Relaxed point defects in HfCaNa2Te4 (P2/m)

Each is one defect in a periodic cell, named by the atoms that it adds and removes. Nearby atoms may have rearranged, and its site needn't be the most stable one. Unless it was free, the lattice is the bulk crystal's, which may come from another functional.

Ca in place of one Hf atom (Ca13Hf11Na24Te48, charge -2), relaxed in r2SCAN:
96
Lattice="15.2284 0 0.0859 -4.9018 0 14.8867 5.1633 -12.9256 7.4863" pbc="T T T"
Hf 7.614 0.001 0.042
Te 8.735 -2.164 1.705
Te 1.231 -2.371 1.759
Te 12.658 -0.003 1.945
Na 2.53 -0.01 3.669
Na 6.38 -6.446 3.765
Na 2.601 -4.357 3.754
Na 10.207 -4.299 3.766
Na 6.367 -2.149 3.762
Na 13.994 -2.13 3.751
Na 10.162 -0.01 3.798
Te 7.517 -8.568 5.772
Te 15.117 -8.609 5.845
Te 4.025 -6.392 5.83
Te 7.516 -4.283 5.775
Te 15.109 -4.301 5.822
Te 4.013 -2.124 5.819
Te 7.51 0.001 5.78
Te 11.63 -6.455 5.86
Te 11.636 -2.159 5.873
Hf -2.451 0 7.443
Ca 8.949 -10.775 7.466
Hf 5.164 -8.659 7.486
Hf 12.779 -8.618 7.529
Ca 1.361 -6.438 7.46
Ca 8.968 -6.438 7.51
Hf 5.165 -4.298 7.487
Hf 12.778 -4.306 7.529
Ca 1.356 -2.145 7.455
Ca 8.972 -2.148 7.517
Hf 5.164 0 7.486
Ca 16.605 -10.778 7.592
Te 6.303 -6.392 9.142
Te -1.307 -2.157 9.098
Te 10.434 -12.924 9.218
Te 13.899 -10.762 9.193
Te 6.394 -10.556 9.247
Te 2.81 -8.568 9.197
Te 10.439 -8.606 9.211
Te 13.93 -6.455 9.197
Te 2.81 -4.282 9.196
Te 10.451 -4.302 9.236
Te 6.316 -2.123 9.153
Te 2.818 0.001 9.193
Te 10.443 -0.001 9.233
Na 3.918 -10.797 11.146
Na 11.53 -10.766 11.248
Na 7.765 -8.571 11.239
Na 3.935 -6.446 11.204
Na 7.73 -4.361 11.217
Na 0.117 -4.293 11.202
Na 3.961 -2.158 11.21
Na 15.374 -8.632 11.256
Na 11.557 -6.48 11.253
Na 11.573 -2.132 11.31
Na 7.799 -0.001 11.305
Te 5.048 -12.924 13.226
Te 5.041 -8.623 13.22
Te 5.052 -4.32 13.245
Te 9.097 -2.372 13.209
Te 5.056 -0.001 13.24
Te 9.175 -10.802 13.304
Te 12.681 -8.644 13.263
Te 1.562 -6.47 13.26
Te 9.188 -6.534 13.315
Te 12.682 -4.358 13.26
Te 1.592 -2.163 13.265
Te 16.798 -10.768 13.359
Ca 6.519 -10.777 14.942
Hf 2.714 -8.618 14.928
Ca 6.523 -6.488 14.947
Hf 2.712 -4.307 14.928
Ca -1.115 -2.147 14.864
Ca -4.902 0 14.885
Ca 14.136 -10.78 15.003
Hf 10.327 -8.628 14.972
Ca 14.131 -6.486 14.998
Hf 10.327 -4.268 14.971
Ca 6.541 -2.151 14.99
Te 3.855 -10.766 16.585
Te 11.478 -10.803 16.64
Te 0.383 -8.623 16.635
Te 3.861 -6.47 16.597
Te 11.466 -6.533 16.627
Te 0.375 -4.315 16.612
Te 7.975 -8.642 16.683
Te 7.974 -4.357 16.684
Na 5.329 -12.914 18.66
Na 1.497 -10.792 18.705
Na 9.126 -10.775 18.697
Na 5.282 -8.625 18.691
Na 12.889 -8.567 18.704
Na 9.111 -6.478 18.693
Te 2.83 -12.923 20.51
Te 14.259 -10.554 20.696
Te 6.756 -10.76 20.752

One Na vacancy (Ca12Hf12Na23Te48, charge -1), relaxed in r2SCAN:
95
Lattice="15.2284 0 0.0859 -4.9018 0 14.8867 5.1633 -12.9256 7.4863" pbc="T T T"
Hf 0.022 -0.002 0.03
Hf 7.602 -0.001 0.045
Te 1.133 -2.157 1.645
Te 8.766 -2.161 1.704
Te 5.316 -0.002 1.716
Te 12.882 -0.001 1.791
Na 2.588 -4.225 3.736
Na 6.393 -6.468 3.771
Na 10.196 -4.31 3.787
Na 6.368 -2.133 3.763
Na 14.035 -2.133 3.813
Na 10.196 -0.002 3.786
Te 7.513 -8.627 5.778
Te 15.12 -8.616 5.828
Te 4.018 -6.454 5.817
Te 7.511 -4.303 5.782
Te 15.117 -4.309 5.83
Te 4.035 -2.155 5.844
Te -0.153 0 5.771
Te 7.51 0 5.783
Te 11.633 -6.464 5.867
Te 11.629 -2.16 5.866
Hf -2.438 -0.002 7.442
Ca 8.97 -10.786 7.524
Ca 16.59 -10.776 7.547
Hf 5.167 -8.634 7.484
Hf 12.779 -8.624 7.529
Ca 1.369 -6.461 7.463
Ca 8.96 -6.465 7.508
Hf 5.16 -4.29 7.487
Hf 12.777 -4.303 7.53
Ca 8.967 -2.151 7.512
Ca 1.357 -2.141 7.45
Te 6.291 -10.769 9.129
Te -1.309 -2.163 9.118
Te 13.927 -10.767 9.193
Te 2.816 -8.622 9.19
Te 10.439 -8.617 9.23
Te 6.31 -6.47 9.153
Te 13.923 -6.464 9.191
Te 2.816 -4.301 9.195
Te 10.434 -4.311 9.23
Te 6.31 -2.151 9.155
Te 2.819 0 9.191
Te 10.424 -0.001 9.24
Na 3.958 -10.795 11.212
Na 11.521 -10.794 11.245
Na 7.738 -8.694 11.227
Na 3.94 -6.463 11.201
Na 0.133 -4.312 11.186
Na 7.74 -4.299 11.224
Na 3.945 -2.15 11.205
Na 0.132 -0.001 11.187
Na 7.745 0.001 11.229
Na 15.36 -8.619 11.271
Na 11.55 -6.461 11.254
Na 11.548 -2.154 11.255
Te 5.049 -8.619 13.229
Te 5.056 -4.312 13.226
Te -2.557 0 13.182
Te 5.067 0 13.219
Te 9.193 -10.768 13.326
Te 12.674 -8.62 13.266
Te 1.569 -6.464 13.266
Te 9.181 -6.47 13.305
Te 12.678 -4.306 13.265
Te 1.571 -2.163 13.255
Te 9.18 -2.152 13.3
Te 16.79 -10.768 13.354
Hf 10.305 -12.921 14.942
Ca 6.52 -10.786 14.935
Hf 2.711 -8.624 14.931
Ca 6.529 -6.464 14.949
Hf 2.715 -4.303 14.927
Ca 6.526 -2.152 14.946
Ca -1.094 -2.142 14.923
Ca 14.128 -10.774 14.999
Hf 10.323 -8.636 14.972
Ca 14.126 -6.462 14.994
Hf 10.33 -4.288 14.971
Te 3.855 -10.765 16.604
Te 11.474 -10.773 16.645
Te 0.371 -8.615 16.631
Te 3.858 -6.463 16.591
Te 11.474 -6.456 16.638
Te 0.377 -4.309 16.63
Te 7.976 -8.62 16.679
Te 7.98 -4.306 16.678
Na 1.483 -10.777 18.654
Na 9.105 -10.772 18.691
Na 5.293 -8.616 18.673
Na 12.912 -8.624 18.72
Na 9.107 -6.466 18.69
Te 6.734 -10.765 20.743
Te 14.344 -10.774 20.788

Na in place of one Ca atom (Ca11Hf12Na25Te48, charge -1), relaxed in r2SCAN:
96
Lattice="15.2284 0 0.0859 -4.9018 0 14.8867 5.1633 -12.9256 7.4863" pbc="T T T"
Te 8.764 -2.167 1.705
Te 1.14 -2.149 1.661
Te 5.293 -0.001 1.748
Te 12.885 -0.002 1.776
Na 2.58 -4.299 3.74
Na 6.381 -6.456 3.773
Na 14.004 -6.465 3.814
Na 10.194 -4.3 3.786
Na 6.396 -2.154 3.753
Na 13.996 -2.136 3.797
Na 10.21 -0.006 3.761
Te 7.484 -8.609 5.778
Te 15.12 -8.605 5.838
Te 4.013 -6.44 5.824
Te 7.511 -4.305 5.789
Te 15.117 -4.295 5.822
Te 4.02 -2.141 5.818
Te 11.634 -6.458 5.866
Te 11.635 -2.148 5.865
Hf 5.211 -12.888 7.469
Hf 12.728 -12.891 7.541
Na 8.967 -10.772 7.505
Ca 16.584 -10.767 7.55
Hf 5.212 -8.641 7.472
Hf 12.73 -8.645 7.547
Ca 1.356 -6.464 7.466
Ca 8.972 -6.5 7.509
Hf 5.161 -4.316 7.476
Hf 12.782 -4.321 7.538
Ca 1.357 -2.15 7.464
Ca 8.971 -2.154 7.508
Hf 5.166 0.001 7.488
Hf 12.777 -0.002 7.527
Te 6.304 -10.766 9.131
Te -1.306 -2.143 9.11
Te 13.93 -10.769 9.198
Te 2.821 -8.604 9.177
Te 10.458 -8.612 9.238
Te 6.308 -6.456 9.151
Te 13.927 -6.442 9.193
Te 2.827 -4.293 9.192
Te 10.434 -4.305 9.226
Te 6.307 -2.145 9.151
Na 7.764 -12.902 11.181
Na 3.936 -10.765 11.179
Na 11.553 -10.769 11.229
Na 7.756 -8.636 11.186
Na 15.367 -8.613 11.249
Na 3.933 -6.465 11.199
Na 11.554 -6.459 11.243
Na 0.131 -4.303 11.187
Na 7.743 -4.296 11.227
Na 3.936 -2.135 11.214
Na 11.547 -2.15 11.257
Te 5.06 -12.918 13.224
Te 5.058 -8.616 13.226
Te 5.049 -4.313 13.221
Te -2.583 -0.001 13.179
Te 5.054 -0.002 13.236
Te 12.674 -12.919 13.269
Te 9.188 -10.768 13.309
Te 12.671 -8.619 13.269
Te 1.567 -6.462 13.265
Te 9.18 -6.464 13.305
Te 12.67 -4.303 13.274
Te 1.568 -2.151 13.266
Te 9.176 -2.165 13.306
Te 16.799 -10.768 13.35
Ca 6.52 -10.767 14.95
Hf 2.71 -8.607 14.928
Ca -1.096 -6.456 14.906
Hf 2.717 -4.289 14.94
Ca -1.096 -2.111 14.906
Ca 6.52 -2.143 14.948
Ca 14.133 -10.768 14.994
Hf 10.327 -8.605 14.972
Ca 6.519 -6.457 14.95
Hf 10.322 -4.287 14.96
Te 3.852 -10.768 16.592
Te 11.466 -10.766 16.637
Te 0.367 -8.617 16.631
Te 3.857 -6.465 16.596
Te 11.47 -6.459 16.635
Te 0.364 -4.303 16.625
Te 7.978 -12.917 16.676
Te 15.594 -12.918 16.717
Te 7.981 -8.616 16.674
Te 7.987 -4.311 16.677
Na 5.276 -12.901 18.712
Na 12.897 -12.915 18.74
Na 1.485 -10.77 18.671
Na 9.098 -10.765 18.721
Na 5.274 -8.637 18.721
Na 12.894 -8.603 18.739
Te 6.735 -10.769 20.77
Te 14.338 -10.767 20.789
